Relaxed structures: Im-3m V(100) on Pnma NdRhO3(001)

10 cells of V(100) on 2 of NdRhO3(001), with [001] along [100]; the film is strained by +4.3% and −2.3% in the plane and −0.8% along its normal. The learned potential PET-MAD placed the film on the substrate, for up to three pairs of terminations. DFT then relaxed up to 6 Å on each side of the interface, with the rest of the substrate held and the rest of the film rigid, and the same atoms of each slab alone.

The interface (Nd36O108Rh36V80), relaxed in r2SCAN+rVV10:
260
Lattice="5.8228 0 0 0 15.5375 0 0 0 50.4" pbc="T T F"
O 1.849 0.172 7.66
O 1.847 3.721 7.66
O 1.849 7.941 7.66
O 1.847 11.49 7.66
O 0.108 5.828 8.173
O 0.108 13.597 8.173
Nd 3.103 1.947 8.417
Nd 3.103 9.716 8.417
Nd 2.547 5.83 8.489
Nd 2.547 13.599 8.489
Rh 0.152 3.9 8.68
Rh 0.153 7.757 8.679
Rh 0.152 11.669 8.68
Rh 0.153 15.526 8.679
O 5.562 1.943 8.867
O 5.562 9.712 8.867
O 4.069 4.226 9.573
O 4.074 7.425 9.573
O 4.069 11.994 9.573
O 4.074 15.194 9.573
O 1.185 7.366 10.35
O 1.185 15.134 10.35
O 1.174 4.271 10.358
O 1.174 12.04 10.358
O 2.72 1.943 10.702
O 2.72 9.711 10.702
Nd 5.373 5.827 11.139
Nd 5.373 13.596 11.139
Rh 2.927 0.002 11.278
Nd 0.366 1.942 11.325
Rh 2.928 3.882 11.278
Rh 2.927 7.771 11.278
Nd 0.366 9.711 11.325
Rh 2.928 11.651 11.278
O 3.078 5.827 11.862
O 3.078 13.596 11.862
O 4.708 0.373 12.295
O 4.704 3.51 12.298
O 4.708 8.142 12.295
O 4.704 11.279 12.298
O 1.77 0.408 13.013
O 1.77 3.476 13.013
O 1.77 8.177 13.013
O 1.77 11.245 13.013
O 0.194 5.827 13.412
O 0.194 13.595 13.412
Nd 3.357 1.942 13.864
Nd 3.357 9.711 13.864
Rh 0 0 13.999
Rh 0 3.884 13.999
Rh 0 7.769 13.999
Rh 0 11.653 13.999
Nd 2.465 5.827 14.133
Nd 2.465 13.595 14.133
O 5.629 1.942 14.585
O 5.629 9.711 14.585
O 4.053 4.293 14.985
O 4.053 7.36 14.985
O 4.053 12.062 14.985
O 4.053 15.129 14.985
O 1.142 4.293 15.684
O 1.142 7.36 15.684
O 1.142 12.062 15.684
O 1.142 15.129 15.684
O 2.717 1.942 16.084
O 2.717 9.711 16.084
Nd 5.377 5.827 16.535
Nd 5.377 13.595 16.535
Rh 2.911 0 16.67
Rh 2.911 3.884 16.67
Rh 2.911 7.769 16.67
Rh 2.911 11.653 16.67
Nd 0.446 1.942 16.804
Nd 0.446 9.711 16.804
O 3.106 5.827 17.256
O 3.106 13.595 17.256
O 4.681 0.408 17.656
O 4.681 3.476 17.656
O 4.681 8.177 17.656
O 4.681 11.245 17.656
O 1.77 0.408 18.355
O 1.77 3.476 18.355
O 1.77 8.177 18.355
O 1.77 11.245 18.355
O 0.194 5.827 18.755
O 0.194 13.595 18.755
Nd 3.357 1.942 19.206
Nd 3.357 9.711 19.206
Rh 0 0 19.341
Rh 0 3.884 19.341
Rh 0 7.769 19.341
Rh 0 11.653 19.341
Nd 2.465 5.827 19.475
Nd 2.465 13.595 19.475
O 5.629 1.942 19.927
O 5.629 9.711 19.927
O 4.053 4.293 20.327
O 4.053 7.36 20.327
O 4.053 12.062 20.327
O 4.053 15.129 20.327
O 1.142 4.293 21.026
O 1.142 7.36 21.026
O 1.142 12.062 21.026
O 1.142 15.129 21.026
O 2.717 1.942 21.426
O 2.717 9.711 21.426
Nd 5.377 5.827 21.878
Nd 5.377 13.595 21.878
Rh 2.911 0 22.012
Rh 2.911 3.884 22.012
Rh 2.911 7.769 22.012
Rh 2.911 11.653 22.012
Nd 0.446 1.942 22.146
Nd 0.446 9.711 22.146
O 3.106 5.827 22.598
O 3.106 13.595 22.598
O 4.681 0.408 22.998
O 4.681 3.476 22.998
O 4.681 8.177 22.998
O 4.681 11.245 22.998
O 1.77 0.408 23.697
O 1.77 3.476 23.697
O 1.77 8.177 23.697
O 1.77 11.245 23.697
O 0.194 5.827 24.097
O 0.194 13.595 24.097
Nd 3.357 1.942 24.549
Nd 3.357 9.711 24.549
Rh 0 0 24.683
Rh 0 3.884 24.683
Rh 0 7.769 24.683
Rh 0 11.653 24.683
Nd 2.465 5.827 24.818
Nd 2.465 13.595 24.818
O 5.629 1.942 25.269
O 5.629 9.711 25.269
O 4.06 12.051 25.637
O 4.06 15.138 25.635
O 4.072 4.308 25.671
O 4.072 7.345 25.671
O 1.122 4.294 26.378
O 1.121 7.356 26.377
O 1.103 12.045 26.368
O 1.103 15.143 26.367
O 2.662 1.965 26.777
O 2.66 9.684 26.779
Nd 5.355 5.825 27.236
Nd 5.345 13.595 27.248
Rh 2.915 0.051 27.291
Rh 2.919 3.872 27.345
Rh 2.917 7.775 27.344
Rh 2.915 11.598 27.293
Nd 0.385 1.922 27.526
Nd 0.383 9.727 27.528
O 3.057 13.594 27.747
O 3.088 5.824 27.908
O 4.585 0.402 28.396
O 4.623 3.49 28.442
O 4.623 8.154 28.442
O 4.583 11.245 28.405
O 1.775 0.351 28.983
O 1.772 3.571 29.023
O 1.767 8.07 29.022
O 1.774 11.293 28.983
Nd 3.309 1.928 29.639
O 5.633 5.819 29.631
Nd 3.305 9.711 29.639
O 5.742 13.591 29.552
Nd 2.155 13.59 29.762
Nd 2.131 5.82 29.945
Rh 5.18 4.152 30.592
Rh 5.176 7.485 30.593
Rh 5.137 12.226 31.066
Rh 5.136 14.925 31.079
O 5.008 2.363 31.897
O 5.008 9.267 31.9
O 2.204 2.412 31.975
O 2.201 9.223 31.973
O 2.181 12.136 32.086
O 2.179 15.03 32.088
V 0.696 0.987 32.408
V 0.818 3.845 32.432
V 3.653 3.886 32.447
V 3.65 7.747 32.448
V 0.814 7.791 32.433
V 0.693 10.652 32.403
V 3.656 0.925 32.53
V 3.649 10.702 32.532
V 0.727 13.582 32.595
V 3.651 13.579 32.574
V 2.174 5.817 33.677
V 5.094 5.818 33.675
V 5.093 2.675 33.988
V 5.09 8.958 33.99
V 5.05 12.046 34.011
V 5.047 15.127 34.013
V 2.175 2.612 34.07
V 2.174 9.018 34.07
V 2.122 12.059 34.144
V 2.12 15.115 34.142
V 0.7 4.313 35.341
V 3.632 4.322 35.339
V 0.7 7.32 35.34
V 3.631 7.311 35.337
V 0.685 1.191 35.464
V 3.599 1.178 35.464
V 0.686 10.447 35.462
V 3.597 10.46 35.462
V 0.66 13.587 35.487
V 3.589 13.587 35.512
V 2.153 5.817 36.834
V 5.066 5.819 36.838
V 5.066 2.746 36.912
V 2.15 2.752 36.918
V 2.15 8.883 36.919
V 5.066 8.889 36.91
V 2.139 12.018 36.961
V 5.053 12.017 36.964
V 2.139 15.154 36.96
V 5.052 15.155 36.963
V 0.698 1.156 38.368
V 3.61 1.156 38.368
V 0.698 4.264 38.368
V 3.61 4.264 38.368
V 0.698 7.371 38.368
V 3.61 7.371 38.368
V 0.698 10.479 38.368
V 3.61 10.479 38.368
V 0.698 13.586 38.368
V 3.61 13.586 38.368
V 2.154 2.709 39.876
V 5.065 2.709 39.876
V 2.154 5.817 39.876
V 5.065 5.817 39.876
V 2.154 8.924 39.876
V 5.065 8.924 39.876
V 2.154 12.032 39.876
V 5.065 12.032 39.876
V 2.154 15.139 39.876
V 5.065 15.139 39.876
V 0.698 1.153 41.369
V 3.609 1.153 41.369
V 0.698 4.26 41.369
V 3.609 4.26 41.369
V 0.698 7.368 41.369
V 3.609 7.368 41.369
V 0.698 10.475 41.369
V 3.609 10.475 41.369
V 0.698 13.583 41.369
V 3.609 13.583 41.369
V 2.151 2.702 42.687
V 5.063 2.702 42.687
V 2.151 5.81 42.687
V 5.063 5.81 42.687
V 2.151 8.918 42.687
V 5.063 8.918 42.687
V 2.151 12.025 42.687
V 5.063 12.025 42.687
V 2.151 15.132 42.687
V 5.063 15.132 42.687

The strained slab of Im-3m V(100) alone (V80), relaxed in r2SCAN+rVV10:
80
Lattice="5.8228 0 0 0 15.5375 0 0 0 24" pbc="T T F"
V 0.705 1.136 7
V 3.616 1.136 7
V 0.705 4.243 7
V 3.616 4.243 7
V 0.705 7.351 7
V 3.616 7.351 7
V 0.705 10.458 7
V 3.616 10.458 7
V 0.705 13.566 7
V 3.616 13.566 7
V 2.163 2.692 8.269
V 5.074 2.692 8.269
V 2.163 5.799 8.269
V 5.074 5.799 8.269
V 2.163 8.907 8.269
V 5.074 8.907 8.269
V 2.163 12.014 8.269
V 5.074 12.014 8.269
V 2.163 15.122 8.269
V 5.074 15.122 8.269
V 0.709 1.139 9.748
V 3.62 1.139 9.748
V 0.709 4.247 9.748
V 3.62 4.247 9.748
V 0.709 7.354 9.748
V 3.62 7.354 9.748
V 0.709 10.462 9.748
V 3.62 10.462 9.748
V 0.709 13.569 9.748
V 3.62 13.569 9.748
V 2.167 2.694 11.267
V 5.078 2.694 11.267
V 2.167 5.802 11.267
V 5.078 5.802 11.267
V 2.167 8.909 11.267
V 5.078 8.909 11.267
V 2.167 12.017 11.267
V 5.078 12.017 11.267
V 2.167 15.124 11.267
V 5.078 15.124 11.267
V 0.712 1.141 12.717
V 3.623 1.141 12.717
V 0.712 4.248 12.717
V 3.623 4.248 12.717
V 0.712 7.356 12.717
V 3.623 7.356 12.717
V 0.712 10.463 12.717
V 3.623 10.463 12.717
V 0.712 13.571 12.717
V 3.623 13.571 12.717
V 2.167 2.694 14.224
V 5.079 2.694 14.224
V 2.167 5.801 14.224
V 5.079 5.801 14.224
V 2.167 8.909 14.224
V 5.079 8.909 14.224
V 2.167 12.016 14.224
V 5.079 12.016 14.224
V 2.167 15.124 14.224
V 5.079 15.124 14.224
V 0.712 1.137 15.717
V 3.623 1.137 15.717
V 0.712 4.245 15.717
V 3.623 4.245 15.717
V 0.712 7.352 15.717
V 3.623 7.352 15.717
V 0.712 10.46 15.717
V 3.623 10.46 15.717
V 0.712 13.567 15.717
V 3.623 13.567 15.717
V 2.165 2.687 17.035
V 5.077 2.687 17.035
V 2.165 5.795 17.035
V 5.077 5.795 17.035
V 2.165 8.902 17.035
V 5.077 8.902 17.035
V 2.165 12.01 17.035
V 5.077 12.01 17.035
V 2.165 15.117 17.035
V 5.077 15.117 17.035
